Relaxed point defects in GaAl2Sb3 (Imm2)

Each is one defect in a periodic cell, named by the atoms that it adds and removes. Nearby atoms may have rearranged, and its site needn't be the most stable one. Unless it was free, the lattice is the bulk crystal's, which may come from another functional.

One interstitial H atom (Al24Ga12HSb36, charge +1), loosely relaxed in r2SCAN+rVV10:
73
Lattice="-8.6905 0 6.1353 -8.6905 0 -6.1353 2.1726 -19.538 3.0677" pbc="T T T"
Sb -8.72 -2.181 -4.646
Ga -6.537 -2.239 -3.162
Al -6.523 -15.184 -3.114
Al -6.523 -10.85 -3.099
Al -6.523 -6.505 -3.094
Ga -10.843 -2.181 -3.055
Sb -6.817 -0.005 -1.764
Sb -6.548 -17.356 -1.575
Sb -6.522 -13.029 -1.563
Sb -10.87 -8.679 -1.563
Sb -6.524 -8.678 -1.562
Sb -6.522 -4.325 -1.554
Sb -10.857 -4.339 -1.546
Sb -15.179 -0.001 -1.532
Sb -10.868 -0.005 -1.548
H -5.287 -0.014 -0.909
Ga -4.362 -17.307 -0.094
Ga -8.668 -17.359 0.018
Al -8.695 -13.031 -0.034
Al -4.35 -13.031 -0.029
Al -13.046 -8.688 -0.034
Al -8.697 -8.686 -0.032
Al -4.352 -8.685 -0.032
Al -13.037 -4.33 -0.019
Al -8.691 -4.338 -0.015
Al -4.339 -4.339 -0.038
Ga -13.024 0 -0.006
Ga -8.758 -0.003 0.062
Ga -3.955 0 0.253
Sb -13.03 -15.218 1.502
Sb -8.682 -15.2 1.521
Sb -4.346 -15.218 1.508
Sb 0 -15.202 1.49
Sb -13.041 -10.861 1.505
Sb -8.697 -10.862 1.503
Sb -4.35 -10.859 1.505
Sb -0.005 -10.861 1.504
Sb -13.047 -6.513 1.5
Sb -8.69 -6.514 1.508
Sb -4.351 -6.508 1.503
Sb -0.005 -6.512 1.507
Sb -13.023 -2.152 1.52
Sb -8.69 -2.174 1.541
Sb -4.343 -2.211 1.576
Al -10.863 -15.21 3.046
Al -6.513 -15.2 3.049
Al -2.163 -15.198 3.025
Al -10.87 -10.852 3.036
Al -6.524 -10.851 3.034
Al -2.177 -10.851 3.037
Al -10.874 -6.516 3.025
Al -6.52 -6.501 3.041
Al -2.178 -6.506 3.036
Ga -15.156 -19.535 3.069
Ga -10.869 -2.18 3.062
Ga -6.535 -2.145 3.076
Sb -10.849 -17.389 4.588
Sb -6.509 -17.369 4.604
Sb -2.164 -17.328 4.64
Sb -10.874 -13.032 4.568
Sb -6.517 -13.027 4.573
Sb -2.179 -13.033 4.568
Sb -10.869 -8.68 4.573
Sb -6.525 -8.678 4.57
Sb -10.866 -4.342 4.563
Sb -6.516 -4.321 4.576
Sb -10.768 -0.001 4.561
Ga -8.688 -17.362 6.121
Ga -4.354 -17.394 6.143
Al -8.7 -13.022 6.092
Al -4.347 -13.033 6.107
Al -8.696 -8.686 6.105
Al -8.699 -4.354 6.092

One interstitial H atom (Al24Ga12HSb36, charge -1), loosely relaxed in r2SCAN+rVV10:
73
Lattice="-8.6905 0 6.1353 -8.6905 0 -6.1353 2.1726 -19.538 3.0677" pbc="T T T"
Sb -8.693 -6.432 -4.55
Sb -8.71 -2.131 -4.584
Al -6.623 -10.4 -3.437
Ga -6.544 -19.506 -3.051
Al -6.552 -15.122 -3.012
Al -6.526 -6.454 -3.015
Ga -10.879 -2.142 -3.045
Ga -6.543 -2.134 -3.049
Sb -6.538 -12.811 -1.687
Sb -10.807 -8.672 -1.564
Sb -6.546 -17.348 -1.52
Sb -6.483 -8.618 -1.474
Sb -10.886 -4.308 -1.516
Sb -6.517 -4.271 -1.497
Sb -15.231 -0.006 -1.508
Sb -2.2 -0.026 -1.507
Al -8.643 -13.022 -0.067
Al -4.442 -13.037 -0.061
Ga -8.71 -17.387 0.012
Ga -4.375 -17.383 0.003
Al -13.061 -13.059 0.032
Al -12.985 -8.694 -0.044
Al -8.669 -8.687 0.026
Al -4.24 -8.694 -0.032
Al -13.049 -4.346 0.041
Al -8.707 -4.324 0.016
Al -4.344 -4.313 0.032
Ga -13.059 0.001 0.024
Ga -8.711 -0.004 0.01
Sb -13.093 -15.251 1.541
Sb -0.013 -15.275 1.537
Sb -8.697 -15.201 1.503
Sb -4.382 -15.209 1.507
Sb -0.194 -11.069 1.527
Sb -12.986 -10.852 1.513
Sb -8.746 -10.883 1.533
Sb -4.391 -10.878 1.512
Sb -4.363 -6.518 1.531
Sb -8.715 -19.535 1.561
Sb -4.363 -19.527 1.555
H -15.56 -8.963 1.558
Sb -13.05 -6.544 1.554
Sb -8.732 -6.502 1.551
Sb -13.06 -2.155 1.562
Sb -8.712 -2.153 1.562
Sb -4.359 -2.141 1.571
Al -10.889 -15.217 3.027
Al -2.208 -15.211 3.048
Al -6.561 -10.87 3.036
Ga -2.196 -19.53 3.093
Al -6.539 -15.218 3.069
Al -2.278 -10.896 3.11
Al -10.871 -10.789 3.146
Al -10.888 -6.582 3.13
Al -6.544 -6.504 3.063
Al -2.194 -6.479 3.071
Ga -10.887 -2.17 3.085
Ga -6.538 -2.154 3.087
Sb -10.883 -17.377 4.615
Sb -6.545 -17.396 4.615
Sb -2.198 -17.375 4.622
Sb -10.927 -13.059 4.565
Sb -2.207 -13.073 4.631
Sb -6.538 -13.038 4.604
Sb -6.469 -8.7 4.561
Sb -10.883 -4.34 4.597
Sb -6.523 -4.326 4.609
Sb -10.63 -8.676 4.758
Ga -8.714 -17.425 6.147
Ga -4.378 -17.402 6.14
Al -8.755 -13.153 6.077
Al -8.709 -4.305 6.133
Al -8.247 -8.77 6.529

One interstitial H atom (Al24Ga12HSb36, atomic moments summing to 0.5 μB), loosely relaxed in r2SCAN+rVV10:
73
Lattice="-8.6905 0 6.1353 -8.6905 0 -6.1353 2.1726 -19.538 3.0677" pbc="T T T"
Sb -8.71 -2.201 -4.655
Ga -6.527 -2.244 -3.166
Al -6.536 -15.189 -3.137
Al -6.516 -10.858 -3.095
Al -6.516 -6.497 -3.087
Ga -10.818 -2.169 -3.04
Sb -7.041 0 -1.93
Sb -6.532 -17.341 -1.585
Sb -6.516 -13.038 -1.568
Sb -10.86 -8.677 -1.563
Sb -6.517 -8.681 -1.566
Sb -10.836 -4.339 -1.537
Sb -6.505 -4.325 -1.542
Sb -15.204 -0.002 -1.535
Sb -10.905 -0.003 -1.522
H -5.459 -0.017 -0.746
Ga -4.347 -17.292 -0.097
Ga -8.643 -17.372 0.023
Al -8.685 -13.042 -0.03
Al -4.347 -13.037 -0.022
Al -13.039 -8.685 -0.034
Al -8.688 -8.683 -0.027
Al -4.344 -8.68 -0.03
Al -13.023 -4.32 -0.023
Al -8.675 -4.331 -0.003
Al -4.325 -4.318 -0.016
Ga -17.35 0 0.006
Ga -13.059 -0.003 -0.009
Ga -8.779 0.002 0.039
Ga -4.134 -0.005 0.151
Sb -13.023 -15.227 1.502
Sb -8.666 -15.205 1.528
Sb -4.334 -15.212 1.523
Sb -0.014 -15.205 1.475
Sb -13.034 -10.859 1.504
Sb -8.69 -10.865 1.502
Sb -4.343 -10.857 1.504
Sb 0.001 -10.863 1.504
Sb -13.044 -6.51 1.497
Sb -8.675 -6.513 1.516
Sb -4.338 -6.505 1.504
Sb 0.007 -6.505 1.501
Sb -13.008 -2.153 1.525
Sb -8.669 -2.162 1.542
Sb -4.291 -2.192 1.582
Al -10.852 -15.218 3.043
Al -10.864 -10.854 3.038
Al -6.517 -10.856 3.037
Al -2.171 -10.854 3.041
Al -10.869 -6.51 3.023
Al -6.503 -6.496 3.049
Al -2.163 -6.498 3.039
Al -6.504 -15.209 3.063
Al -2.154 -15.219 3.05
Ga -10.843 -2.146 3.063
Ga -6.493 -2.14 3.056
Sb -10.876 -4.335 4.546
Sb -10.836 -17.39 4.588
Sb -6.495 -17.379 4.611
Sb -2.117 -17.352 4.645
Sb -10.873 -13.034 4.565
Sb -6.507 -13.027 4.58
Sb -2.17 -13.035 4.571
Sb -10.861 -8.679 4.57
Sb -6.517 -8.681 4.57
Sb -6.505 -4.313 4.571
Sb -10.804 -0.001 4.602
Ga -8.674 -17.392 6.128
Ga -4.316 -17.397 6.125
Al -8.698 -13.027 6.089
Al -4.336 -13.041 6.116
Al -8.689 -8.683 6.109
Al -8.708 -4.351 6.067
